Relaxed surfaces of NiCaO2 (R-3m)

Miller indices refer to the conventional cell with roughly a = 3.2 Å, c = 15.5 Å. A slab's termination, or an adsorbate's site, needn't be the most stable one. Unless it was free, the lattice is the bulk crystal's, which may come from another functional.

A (10-14) slab (10 Ca, 10 Ni and 20 O atoms), relaxed in r2SCAN+U:
40
Lattice="3.2 0 0 0 12.4689 0 0 0 24.1128" pbc="T T F"
Ca 0 0.146 7.488
O 1.6 1.871 7.541
Ca 0 6.381 7.488
O 1.6 8.106 7.541
Ni 0 3.319 7.739
O 1.6 4.726 7.672
Ni 0 9.554 7.739
O 1.6 10.961 7.672
O 0 0.13 9.842
Ca 1.6 1.781 9.816
O 0 3.484 9.775
Ni 1.6 4.945 9.812
O 0 6.364 9.842
Ca 1.6 8.015 9.816
O 0 9.718 9.775
Ni 1.6 11.179 9.812
O 1.6 5.142 11.969
O 1.6 11.376 11.969
Ni 0 0.335 12.056
O 1.6 1.764 12.143
Ca 0 3.453 12.056
Ni 0 6.57 12.056
O 1.6 7.998 12.143
Ca 0 9.687 12.056
O 0 0.541 14.27
Ni 1.6 1.961 14.301
O 0 3.422 14.337
Ca 1.6 5.125 14.296
O 0 6.776 14.27
Ni 1.6 8.195 14.301
O 0 9.656 14.337
Ca 1.6 11.359 14.296
O 1.6 2.179 16.441
Ni 0 3.586 16.374
O 1.6 8.414 16.441
Ni 0 9.821 16.374
Ca 0 0.525 16.625
O 1.6 5.034 16.572
Ca 0 6.759 16.625
O 1.6 11.269 16.572
